Relaxed structures: P6/mmm HfB2(10-11) on Pmmn RuB2(100)

4 cells of HfB2(10-11) on 3 of RuB2(100), with [2-1-1-3] along [010]; the film is strained by +3.6% and −1.7% in the plane and +0.0% along its normal. The learned potential PET-MAD placed the film on the substrate, for up to three pairs of terminations. DFT then relaxed up to 6 Å on each side of the interface, with the rest of the substrate held and the rest of the film rigid, and the same atoms of each slab alone.

The interface (96 B, 24 Hf and 24 Ru atoms), relaxed in r2SCAN+rVV10:
144
Lattice="0 4.6449 0 -12.1131 0 0 0 0 35.84" pbc="T T F"
B -10.629 0.85 6.522
B -6.591 0.85 6.522
B -2.553 0.85 6.522
B -10.626 3.806 6.525
B -6.588 3.806 6.525
B -2.551 3.806 6.525
Ru -8.657 0.003 6.588
Ru -4.619 0.003 6.588
Ru -0.581 0.003 6.588
B -9.495 1.426 7.816
B -5.457 1.426 7.816
B -1.419 1.426 7.816
Ru -11.458 2.326 7.777
Ru -7.42 2.326 7.777
Ru -3.382 2.326 7.777
B -9.493 3.224 7.813
B -5.455 3.224 7.813
B -1.418 3.224 7.813
Ru -8.664 0.003 9.333
Ru -4.627 0.003 9.333
Ru -0.589 0.003 9.333
B -10.62 0.909 9.268
B -6.582 0.909 9.268
B -2.544 0.909 9.268
B -10.619 3.738 9.269
B -6.581 3.738 9.269
B -2.543 3.738 9.269
B -9.535 1.41 10.709
B -5.497 1.41 10.709
B -1.46 1.41 10.709
Ru -11.495 2.324 10.697
Ru -7.457 2.324 10.697
Ru -3.42 2.324 10.697
B -9.533 3.237 10.707
B -5.495 3.237 10.707
B -1.458 3.237 10.707
Ru -8.684 0.004 12.136
B -10.641 0.917 12.138
B -2.568 0.914 12.148
B -10.639 3.728 12.139
B -2.572 3.725 12.141
Ru -4.645 0 12.191
B -6.604 0.923 12.161
B -6.605 3.732 12.154
Ru -0.605 4.644 12.171
Ru -11.497 2.324 13.511
Ru -3.449 2.312 13.499
B -9.56 1.406 13.59
B -5.526 1.422 13.628
B -1.481 1.398 13.603
Ru -7.482 2.335 13.554
B -9.548 3.237 13.593
B -1.486 3.21 13.566
B -5.52 3.255 13.626
Ru -8.68 0.005 14.988
B -10.655 3.679 15.041
B -2.656 3.745 14.964
B -6.631 3.765 15.049
Ru -4.692 0.043 15.118
B -10.655 0.896 15.051
B -2.582 0.902 15.062
B -6.659 0.962 15.099
Ru -0.643 4.589 15.052
B -1.504 3.051 16.12
Ru -11.672 2.236 16.281
Ru -3.491 2.342 16.333
Ru -7.6 2.413 16.37
B -1.492 1.312 16.622
B -5.604 1.434 16.564
B -5.626 3.294 16.568
B -9.672 3.542 16.576
B -9.573 0.976 16.653
B -9.695 4.53 18.091
B -0.451 1.08 18.167
B -6.469 3.329 18.18
B -3.494 2.204 18.389
Hf -4.38 4.586 18.381
Hf -1.328 3.406 18.517
Hf -7.308 1.027 18.564
Hf -10.373 2.263 18.564
B -8.171 3.418 18.819
B -2.164 1.105 18.891
B -11.319 4.608 18.908
B -5.196 2.233 18.976
B -2.558 0.049 20.292
B -5.589 1.189 20.338
B -8.594 2.366 20.258
B -11.663 3.548 20.296
Hf -9.473 0.07 20.628
Hf -0.399 1.249 20.658
Hf -3.429 2.404 20.675
Hf -6.437 3.545 20.656
B -4.265 0.1 21.002
B -7.29 1.25 21.021
B -10.324 2.432 21.009
B -1.249 3.586 21.006
B -7.692 0.225 22.438
B -10.713 1.385 22.427
B -1.628 2.554 22.44
B -4.66 3.71 22.435
Hf -2.482 0.256 22.8
Hf -5.512 1.412 22.797
Hf -8.548 2.576 22.782
Hf -11.569 3.74 22.79
B -9.397 0.278 23.15
B -0.312 1.439 23.15
B -3.34 2.6 23.15
B -6.369 3.761 23.15
B -0.695 0.419 24.571
B -3.723 1.58 24.571
B -6.752 2.741 24.571
B -9.78 3.902 24.571
Hf -7.605 0.447 24.916
Hf -10.633 1.608 24.916
Hf -1.549 2.769 24.916
Hf -4.577 3.931 24.916
B -2.403 0.473 25.271
B -5.431 1.634 25.271
B -8.459 2.795 25.271
B -11.487 3.957 25.271
B -5.817 0.61 26.713
B -8.845 1.771 26.713
B -11.873 2.932 26.713
B -2.789 4.093 26.713
Hf -0.617 0.625 27.014
Hf -3.645 1.786 27.014
Hf -6.674 2.947 27.014
Hf -9.702 4.108 27.014
B -7.53 0.646 27.407
B -10.559 1.808 27.407
B -1.474 2.969 27.407
B -4.502 4.13 27.407
B -10.95 0.757 28.917
B -1.865 1.918 28.917
B -4.893 3.079 28.917
B -7.921 4.241 28.917
Hf -5.746 0.792 29.151
Hf -8.774 1.953 29.151
Hf -11.803 3.114 29.151
Hf -2.718 4.276 29.151
B -0.565 0.756 29.41
B -3.593 1.917 29.41
B -6.622 3.079 29.41
B -9.65 4.24 29.41

The strained slab of P6/mmm HfB2(10-11) alone (48 B and 24 Hf atoms), relaxed in r2SCAN+rVV10:
72
Lattice="0 4.6449 0 -12.1131 0 0 0 0 25.6" pbc="T T F"
B -0.415 1.132 7.232
B -3.443 2.293 7.232
B -6.472 3.454 7.232
B -9.5 4.615 7.232
Hf -7.363 1.06 7.464
Hf -10.391 2.221 7.464
Hf -1.306 3.383 7.464
Hf -4.335 4.544 7.464
B -2.153 1.125 7.75
B -5.181 2.286 7.75
B -8.21 3.447 7.75
B -11.238 4.609 7.75
B -2.552 0.054 9.213
B -5.58 1.216 9.213
B -8.608 2.377 9.213
B -11.636 3.538 9.213
Hf -9.463 0.08 9.631
Hf -0.378 1.241 9.631
Hf -3.406 2.402 9.631
Hf -6.435 3.563 9.631
B -4.263 0.098 9.931
B -7.291 1.259 9.931
B -10.319 2.421 9.931
B -1.234 3.582 9.931
B -7.678 0.232 11.38
B -10.706 1.393 11.38
B -1.621 2.555 11.38
B -4.649 3.716 11.38
Hf -2.477 0.253 11.732
Hf -5.506 1.414 11.732
Hf -8.534 2.576 11.732
Hf -11.562 3.737 11.732
B -9.388 0.281 12.091
B -0.303 1.442 12.091
B -3.331 2.604 12.091
B -6.359 3.765 12.091
B -0.685 0.422 13.512
B -3.714 1.583 13.512
B -6.742 2.744 13.512
B -9.77 3.906 13.512
Hf -7.596 0.45 13.857
Hf -10.624 1.611 13.857
Hf -1.539 2.773 13.857
Hf -4.567 3.934 13.857
B -2.393 0.476 14.212
B -5.421 1.637 14.212
B -8.45 2.799 14.212
B -11.478 3.96 14.212
B -5.807 0.613 15.654
B -8.836 1.774 15.654
B -11.864 2.935 15.654
B -2.779 4.096 15.654
Hf -0.608 0.628 15.955
Hf -3.636 1.789 15.955
Hf -6.664 2.95 15.955
Hf -9.693 4.112 15.955
B -7.521 0.65 16.348
B -10.549 1.811 16.348
B -1.464 2.972 16.348
B -4.493 4.133 16.348
B -10.94 0.76 17.858
B -1.855 1.921 17.858
B -4.883 3.083 17.858
B -7.912 4.244 17.858
Hf -5.737 0.795 18.092
Hf -8.765 1.957 18.092
Hf -11.793 3.118 18.092
Hf -2.708 4.279 18.092
B -0.556 0.76 18.351
B -3.584 1.921 18.351
B -6.612 3.082 18.351
B -9.64 4.243 18.351
